Relaxed structures: amorphous Hf56Mg30La14 oxide

A learned potential made each cell by melting and quenching, and DFT then relaxed it at 0 K.

A cell of the glass, with its volume free (Hf21La6Mg11O62), relaxed in r2SCAN+rVV10:
100
Lattice="10.8515 0 0 0 10.8515 0 0 0 10.8515" pbc="T T T"
O 9.629 4.286 0.119
O 0.593 1.613 0.222
Hf 6.469 2.102 0.445
La 8.521 8.623 0.368
O 3.099 7.676 0.617
La 5.049 5.681 0.747
La 3.826 10.184 0.714
Mg 9.662 2.229 0.783
O 1.358 9.908 1.37
O 0.366 5.93 1.466
Hf 2.8 3.158 1.68
O 4.978 3.304 1.692
Hf 9.091 5.159 1.946
O 3.05 1.223 2.091
O 6.953 9.128 2.092
Mg 0.924 0.851 2.204
O 8.328 3.177 2.167
O 9.817 0.917 2.314
O 7.016 5.301 2.25
O 8.814 7.157 2.335
La 1.441 7.928 2.358
O 6.69 1.422 2.498
O 3.017 4.983 2.564
O 1.178 3.007 2.823
O 5.041 6.807 2.834
O 4.433 10.053 2.984
Hf 6.407 3.566 3.186
Mg 1.013 4.912 3.161
Hf 6.926 7.314 3.269
Hf 6.338 10.51 3.483
O 9.969 4.74 3.612
Hf 8.849 1.739 3.772
O 1.339 0.545 4.129
Hf 3.373 0.526 4.135
Hf 3.804 5.863 4.271
O 1.64 6.313 4.399
O 5.383 4.618 4.504
O 0.418 8.681 4.486
O 8.104 0.053 4.66
O 3.663 7.789 4.732
O 6.514 8.837 4.713
Mg 1.197 2.443 4.762
O 7.487 2.971 4.815
O 7.593 6.332 4.836
O 3.185 2.427 4.949
O 5.339 0.795 4.974
O 10.174 1.83 5.319
La 9.839 6.325 5.343
Mg 0.043 10.547 5.394
Hf 1.925 8.098 5.727
O 3.061 10.084 5.654
Mg 4.704 8.931 5.89
O 0.771 4.026 5.96
Mg 6.929 4.821 5.965
Hf 7.742 9.485 6.347
Mg 6.808 1.849 6.356
O 3.496 5.527 6.376
Hf 3.857 2.251 6.828
O 8.958 4.67 6.783
O 0.923 9.565 6.897
Hf 10.088 3.005 7.029
O 5.58 3.294 6.995
O 0.737 6.926 7.01
O 8.9 7.909 7.004
O 9.496 10.312 7.092
O 6.069 8.766 7.216
O 1.914 1.459 7.284
Hf 1.788 5.11 7.308
O 3.268 8.359 7.441
O 7.115 0.252 7.459
O 4.376 0.512 7.662
O 6.536 5.885 7.714
O 8.294 2.416 7.774
Hf 2.572 10.397 7.82
Mg 4.775 4.888 7.932
O 3.046 3.597 8.18
Hf 10.478 8.568 8.169
O 10.54 1.606 8.561
O 0.301 4.09 8.603
Hf 8.759 0.569 8.708
Mg 5.741 10.491 8.783
Hf 6.204 7.605 8.853
La 8.045 4.696 9.064
O 1.955 6.023 9.174
Hf 1.484 2.303 9.33
O 4.608 6.315 9.342
O 1.539 9.05 9.292
Hf 3.047 7.679 9.437
O 7.371 9.351 9.402
O 4.698 8.956 9.617
O 2.479 0.548 9.688
O 10.184 6.972 9.664
O 9.944 9.912 9.697
O 6.3 3.813 10.278
Hf 0.442 5.399 10.354
O 5.411 0.741 10.485
O 8.211 1.463 10.519
O 7.162 6.752 10.453
Mg 0.784 10.523 10.473
O 2.049 3.811 10.8

A cell of the glass, with its volume free (Hf22La4Mg12O62), relaxed in r2SCAN+rVV10:
100
Lattice="10.8505 0 0 0 10.8505 0 0 0 10.8505" pbc="T T T"
Hf 6.564 2.779 0.306
O 2.773 6.386 0.313
O 5.191 9.884 0.35
Mg 9.377 0.855 0.399
Hf 1.457 2.303 0.378
Hf 1.133 9.802 0.408
Mg 6.993 8.901 0.474
O 10.342 5.584 0.733
O 6.125 7.076 0.79
O 0.702 7.841 0.813
O 2.711 0.697 0.855
O 4.802 3.772 0.851
O 7.584 4.51 1
O 8.734 8.098 1.043
O 10.442 2.375 1.313
O 2.112 4.078 1.315
La 3.952 8.112 1.416
Hf 1.294 5.984 1.611
Mg 9.478 4.106 1.695
O 10.39 10.556 1.736
O 7.078 1.583 1.791
Mg 5.75 0.121 1.953
O 2.173 9.483 2.18
Hf 6.789 5.889 2.304
O 6.953 9.457 2.446
Hf 3.697 3.47 2.562
Hf 8.978 9.358 2.677
O 4.583 1.713 2.836
O 1.879 2.084 2.777
O 4.55 9.864 3.146
Hf 2.958 0.319 3.16
Hf 10.686 1.357 3.177
O 2.185 6.882 3.217
O 5.745 4.457 3.308
O 9.26 3.128 3.412
O 5.428 7.119 3.4
O 10.336 8.102 3.39
O 8.253 6.162 3.502
O 8.969 0.381 3.707
Mg 1.274 8.641 3.742
O 0.289 5.058 3.807
La 7.02 2.355 3.943
O 1.162 10.667 4.099
O 3.386 4.591 4.231
Hf 6.072 8.951 4.32
O 8.164 8.77 4.619
Hf 9.435 7.11 4.9
O 6.406 0.155 4.975
Hf 1.833 5.722 4.996
Hf 5.107 5.777 4.979
Hf 10.092 3.758 5.15
O 0.003 1.882 5.156
O 3.371 0.935 5.255
O 0.718 7.37 5.602
O 4.514 9.312 5.682
Mg 1.437 0.681 5.863
O 8.341 2.727 5.924
O 6.145 7.369 5.911
La 8.867 0.011 6.022
O 9.266 5.382 5.973
O 3.536 6.564 5.958
O 5.933 4.39 6.117
Hf 4.892 0.337 6.359
O 1.038 4.294 6.352
O 0.258 10.101 6.803
O 9.303 7.848 6.861
Hf 4.213 8.118 7.247
O 6.173 1.596 7.396
Hf 7.008 3.401 7.36
Mg 7.377 8.058 7.541
Hf 0.419 8.249 7.544
O 1.504 1.483 7.595
O 7.237 9.973 7.583
Mg 9.409 5.933 7.834
O 2.376 7.889 7.966
Hf 1.769 3.345 8.082
O 4.238 10.276 8.084
O 9.185 1.111 8.165
O 8.442 4.362 8.406
Mg 0.168 0.293 8.484
O 5.587 7.572 8.525
O 3.06 4.796 8.622
O 0.19 6.501 8.788
Hf 7.383 0.491 9.029
Mg 9.543 2.923 9.083
O 5.952 3.746 9.201
O 8.359 7.102 9.171
Mg 2.171 6.404 9.29
O 10.794 9.083 9.459
O 0.494 3.388 9.57
O 2.953 2.219 9.674
La 6.544 5.895 9.729
Mg 4.085 3.77 9.873
Hf 3.932 0.138 10.015
O 5.698 1.249 10.093
O 8.237 2.175 10.232
O 0.41 0.71 10.344
O 2.777 9.35 10.269
Hf 9.958 7.346 10.501
O 8.066 10.341 10.538

A cell of the glass, with its volume free (Hf21La6Mg11O62), relaxed in r2SCAN+rVV10:
100
Lattice="10.7931 0 0 0 10.7931 0 0 0 10.7931" pbc="T T T"
O 9.268 4.295 0.082
Hf 6.856 1.339 0.226
Hf 1.273 8.646 0.167
Hf 3.467 5.675 0.376
O 7.147 9.916 0.432
O 8.89 1.112 0.504
Hf 1.991 2.99 0.49
Hf 3.723 0.138 0.766
O 5.305 7.99 1.247
O 6.984 3.093 1.344
O 2.366 7.235 1.265
O 0.233 2.339 1.409
O 5.283 5.416 1.359
O 9.795 9.242 1.48
O 7.677 7.023 1.556
O 5.649 0.85 1.782
O 1.704 10.12 1.784
Hf 10.586 0.406 1.923
O 3.042 1.691 2.011
Mg 5.966 9.631 2.075
O 2.46 4.353 2.186
La 9.02 3.708 2.43
O 10.306 5.637 2.441
Hf 9.458 7.417 2.432
La 4.848 3.317 2.451
Mg 1.404 6.042 2.623
O 4.026 9.988 2.715
Hf 5.9 6.732 2.778
Mg 2.645 8.548 2.813
O 0.733 7.886 3.165
O 9.025 1.179 3.282
Hf 2.784 0.565 3.734
O 0.761 0.873 3.702
O 7.457 5.347 3.657
O 6.518 8.708 3.739
Mg 1.51 3.588 3.795
O 4.887 5.215 3.928
O 3.879 7.365 3.859
O 9.262 7.683 4.369
La 6.99 0.728 4.471
O 10.433 3.403 4.545
O 2.873 2.507 4.606
O 1.693 5.41 4.641
O 6.046 2.825 4.704
O 2.171 9.613 4.748
Hf 0.289 8.747 4.936
O 4.484 0.604 4.968
Hf 10.253 1.46 5.188
Hf 6.418 4.83 5.299
Hf 3.472 5.93 5.301
Mg 7.615 8.147 5.373
La 4.557 9.05 5.359
O 9.817 10.204 5.387
La 10.262 5.408 5.966
O 6.335 6.739 5.97
Hf 4.299 2.403 6.067
O 8.437 1.474 6.218
O 4.504 4.436 6.282
O 6.688 9.963 6.378
O 0.412 7.583 6.48
O 0.681 1.564 6.724
O 3.497 7.368 6.706
O 7.658 4.386 6.823
Mg 8.632 10.209 7.042
O 8.544 8.124 7.08
O 5.757 1.679 7.353
O 0.863 4.881 7.638
O 3.875 10.059 7.614
O 3.2 2.327 7.737
Mg 1.427 3.101 7.705
Hf 7.713 2.616 7.805
Mg 7.501 6.457 7.781
O 9.449 6.005 8.204
Hf 5.785 10.54 8.198
Hf 10.213 7.911 8.302
O 10.043 9.987 8.364
La 1.587 0.254 8.501
O 9.383 3.101 8.568
Hf 3.556 8.18 8.579
O 1.509 8.587 8.8
O 7.699 0.415 8.881
O 5.615 8.651 8.988
Mg 4.516 2.506 9.244
Hf 10.676 5.001 9.519
O 3.845 6.485 9.487
O 0.842 2.89 9.575
O 6.613 2.896 9.559
O 6.814 6.08 9.584
O 8.561 8.237 9.74
O 5.131 0.678 9.986
O 0.082 7.105 10.206
Hf 9.025 10.096 10.211
O 2.655 1.28 10.324
Mg 9.918 2.451 10.341
O 3.15 9.342 10.42
Mg 7.185 4.497 10.628
Hf 6.734 7.788 10.554
O 0.245 10.55 10.589
O 1.605 4.967 10.665
O 3.929 3.624 10.78

A cell of the glass, with its volume free (Hf21La6Mg11O62), relaxed in r2SCAN+rVV10:
100
Lattice="10.9391 0 0 0 10.9391 0 0 0 10.9391" pbc="T T T"
Hf 4.33 0.557 0.037
O 0.65 3.828 0.217
O 3.803 6.822 0.78
O 10.485 6.734 1.045
Mg 5.121 8.446 1.036
O 2.827 1.506 1.085
O 5.581 1.895 1.107
Hf 1.818 7.648 1.089
La 9.144 10.191 1.111
O 3.238 9.266 1.233
O 10.216 1.413 1.326
Hf 6.996 3.553 1.282
O 6.392 5.506 1.319
O 3.55 4.09 1.362
Mg 8.263 6.302 1.361
O 6.538 9.948 1.437
O 8.922 4.335 1.715
Hf 0.075 4.853 1.925
Hf 4.532 5.672 2.307
O 1.788 5.967 2.27
Hf 4.045 2.443 2.403
O 7.668 1.846 2.473
O 8.415 7.878 2.554
O 4.374 0.286 2.811
O 5.412 7.522 2.803
O 0.996 8.731 2.78
O 5.593 3.776 2.901
Hf 6.396 0.28 2.973
Hf 2.674 10.037 3.029
Hf 9.612 1.938 3.214
O 0.378 3.219 3.158
Mg 10.248 7.668 3.271
O 9.399 10.844 3.376
O 1.556 0.538 3.73
O 10.57 5.818 3.68
Hf 6.924 7.889 3.99
O 3.455 2.611 4.338
O 3.607 5.886 4.279
Mg 6.655 3.073 4.425
Mg 1.52 5.774 4.354
O 6.922 9.847 4.392
O 8.567 3.201 4.543
Mg 9.125 5.038 4.633
O 5.918 1.326 4.745
O 3.167 9.175 4.713
Hf 1.437 2.314 4.803
O 7.623 6.204 4.842
O 10.492 1.583 5.081
La 10.867 10.194 5.16
O 9.906 8.108 5.254
O 5.772 4.368 5.479
O 1.755 4.153 5.557
Mg 4.062 1.248 5.747
O 5.637 7.614 5.722
Hf 3.794 4.305 5.753
Hf 3.53 7.582 5.863
O 1.505 6.99 5.968
Mg 6.558 10.844 6.03
O 10.04 4.965 6.342
O 1.997 1.301 6.484
Hf 6.472 5.883 6.549
La 9.421 2.687 6.791
Hf 10.484 6.866 6.753
O 4.85 0.009 6.942
O 4.159 2.812 7.04
O 4.2 5.837 6.97
O 7.609 1.088 7.289
O 7.523 4.077 7.412
O 10.114 10.822 7.409
O 8.252 6.775 7.565
O 3.526 8.35 7.738
O 6.952 9.341 7.798
Mg 2.589 2.397 8.184
O 0.007 8.292 8.169
La 5.949 2.383 8.522
Hf 4.903 9.743 8.464
Hf 8.485 10.635 8.466
O 6.21 5.976 8.703
O 10.321 5.886 8.807
La 1.238 10.155 8.82
Hf 8.379 4.951 8.99
O 9.743 3.418 9.078
O 2.555 4.25 9.09
Hf 7.219 7.743 9.107
La 3.824 6.3 9.319
O 1.114 1.553 9.42
Mg 0.862 4.958 9.534
O 5.917 0.225 9.641
O 3.369 10.326 9.624
O 3.95 2.066 9.732
O 8.753 8.994 9.809
O 9.092 0.739 10.023
Hf 10.348 7.54 10.021
O 5.477 8.283 9.952
O 7.254 3.668 10.233
O 1.506 6.817 10.174
Hf 10.514 2.169 10.442
O 8.369 6.564 10.36
Mg 2.607 3.138 10.823
O 0.4 9.143 10.892

A cell of the glass, with its volume free (Hf21La4Mg12O60), relaxed in r2SCAN+rVV10:
97
Lattice="10.7515 0 0 0 10.7515 0 0 0 10.7515" pbc="T T T"
O 1.368 10.136 0.105
O 9.935 1.343 0.262
Hf 0.719 8.238 0.319
O 5.098 5.952 0.361
Hf 8.031 9.033 0.43
O 0.711 3.394 0.706
Hf 4.505 1.581 0.886
O 8.228 6.845 0.913
Hf 4.55 7.711 1.049
O 2.542 1.466 1.117
La 6.768 4.424 1.135
Mg 7.914 1.311 1.163
Mg 0.99 5.208 1.352
O 2.638 8.285 1.424
O 6.215 8.725 1.424
O 9.82 8.807 1.516
O 4.457 3.516 1.677
O 0.609 7.005 1.965
O 4.211 10.415 1.974
O 6.131 1.367 2.066
Mg 2.15 10.455 2.087
Hf 10.533 2.477 2.196
O 8.011 10.353 2.287
O 8.594 2.774 2.354
Hf 9.381 6.786 2.544
O 0.281 0.603 2.561
O 10.276 4.942 2.892
O 2.213 5.251 2.91
O 4.42 6.734 2.93
Hf 5.964 10.235 2.914
O 7.642 5.587 3.108
Mg 3.919 4.446 3.304
Hf 2.319 7.358 3.288
Hf 9.811 9.946 3.302
O 1.057 9.162 3.599
Mg 8.755 4.068 3.798
O 9.231 8.071 4.028
O 0.373 2.843 4.114
Hf 6.149 6.437 4.307
O 6.306 8.514 4.294
Hf 1.097 4.694 4.55
O 3.329 8.727 4.496
O 5.412 4.497 4.582
O 5.35 0.087 4.781
O 1.354 6.767 4.991
O 9.078 10.708 5.011
O 2.867 4.242 5.336
O 8.257 3.171 5.397
La 6.23 2.089 5.645
O 7.634 6.45 5.642
Hf 1.655 9.311 5.593
O 1.358 0.419 5.706
O 10.274 4.888 5.81
Hf 4.907 8.997 5.799
O 4.872 6.852 5.931
La 10.336 1.665 6.157
La 8.373 8.678 6.212
Hf 4.398 4.861 6.538
Hf 8.419 4.858 6.679
Mg 0.281 6.59 6.727
O 0.105 8.593 6.69
O 6.423 4.484 6.986
O 3.256 9.307 7.111
O 4.636 2.853 7.224
O 6.284 9.454 7.166
O 9.245 6.495 7.698
O 1.447 5.561 7.882
O 9.573 0.198 7.995
O 6.963 1.529 8.002
O 8.594 3.483 8.149
O 4.29 5.526 8.439
Mg 10.703 9.437 8.45
Mg 3.639 1.963 8.611
O 2.041 0.638 8.67
Hf 6.445 3.378 8.717
O 0.045 2.563 8.842
Mg 6.36 10.523 8.822
Mg 2.743 6.658 8.945
O 1.551 8.265 9.139
Hf 3.052 9.709 9.106
Hf 8.908 1.686 9.217
Mg 5.671 6.697 9.276
Hf 0.869 4.414 9.365
O 7.111 5.252 9.524
O 2.446 3.129 9.607
Hf 8.697 6.546 9.622
O 7.172 8.023 9.556
O 4.541 0.299 9.699
O 4.189 8.084 9.773
O 9.737 8.422 9.848
O 4.984 2.907 10.026
O 7.703 0.031 10.262
Hf 1.179 1.508 10.339
O 10.301 5.614 10.396
O 7.571 2.729 10.468
Mg 3.754 4.437 10.592
O 2.176 5.66 10.563

A cell of the glass, with its volume free (Hf21La6Mg11O62), relaxed in r2SCAN+rVV10:
100
Lattice="10.8363 0 0 0 10.8363 0 0 0 10.8363" pbc="T T T"
O 4.138 4.508 0.025
O 10.537 9.159 0
O 0.985 0.808 0.223
O 4.946 2.01 0.203
O 6.915 5.375 0.171
Hf 4.791 6.43 0.198
O 8.244 8.012 0.312
Hf 2.999 0.907 0.508
O 9.33 0.628 0.621
Hf 2.006 4.457 0.695
O 1.17 6.42 0.816
Hf 10.049 7.342 0.967
O 4.538 10.468 1.015
O 3.458 7.933 1.068
Hf 6.32 0.829 1.158
O 7.469 2.54 1.166
O 2.761 2.646 1.648
Hf 9.514 2.606 1.557
Hf 0.082 10.394 1.656
Mg 4.663 3.475 1.758
O 0.361 3.889 1.763
O 5.725 7.195 1.936
Mg 7.32 5.958 2.044
O 2.07 10.428 2.195
O 3.134 5.368 2.295
O 0.452 8.402 2.336
O 6.612 9.991 2.316
Hf 4.769 8.962 2.379
Hf 2.073 7.069 2.548
O 9.191 6.568 2.61
O 10.713 1.374 2.666
O 5.473 1.995 2.922
O 6.019 4.664 2.932
O 8.77 3.876 2.978
Mg 1.404 2.556 3.159
Mg 10.369 4.941 3.406
O 9.394 9.822 3.395
Hf 7.057 3.039 3.69
O 3.418 7.963 3.773
O 8.045 1.258 3.901
Mg 10.094 7.996 3.934
O 4.264 10.269 3.923
O 0.805 6.373 4.036
Mg 9.876 0.712 4.215
Hf 7.403 10.144 4.155
Hf 2.301 10.081 4.332
O 2.017 1.151 4.399
La 4.781 5.941 4.433
O 0.412 3.561 4.51
O 6.366 8.331 4.581
La 4.28 1.751 5.126
O 3.564 4.075 5.129
O 0.859 8.836 5.208
O 6.115 0.245 5.521
O 6.314 3.158 5.523
O 9.449 7.26 5.739
Mg 4.897 9.504 5.689
O 8.184 9.709 6.001
O 10.166 0.913 6.051
Hf 0.838 6.876 6.092
Hf 10.716 2.815 6.228
O 8.793 3.286 6.328
Hf 7.46 7.754 6.343
O 3.141 10.389 6.322
O 6.338 6.026 6.447
O 2.84 6.417 6.364
Hf 2.657 4.408 6.831
O 2.084 2.442 6.868
La 7.575 1.321 6.997
Mg 7.225 4.333 7.019
O 0.543 4.933 6.995
O 5.494 8.438 7.167
La 10.182 9.572 7.181
Mg 4.72 6.612 7.812
O 4.681 1.343 7.863
O 0.663 7.722 7.88
Hf 2.641 0.763 7.957
O 4.239 4.521 8.004
O 8.175 8.118 8.218
O 10.632 2.689 8.29
O 0.82 0.066 8.454
O 8.393 5.057 8.504
O 8.987 0.175 8.741
O 6.659 3.017 8.687
Hf 10.421 4.608 8.933
Hf 4.694 2.928 9.2
La 5.309 9.542 9.193
O 3.574 7.004 9.423
Hf 10.42 1.225 9.622
O 2.812 2.084 9.593
Hf 7.894 6.691 9.636
O 5.94 7.249 9.575
O 3.156 10.303 9.575
O 1.418 4.6 9.662
La 1.825 8.284 9.805
O 9.855 6.118 10.24
Mg 7.627 3.672 10.257
O 6.827 10.722 10.322
O 9.601 3.195 10.429
Mg 8.571 9.853 10.389
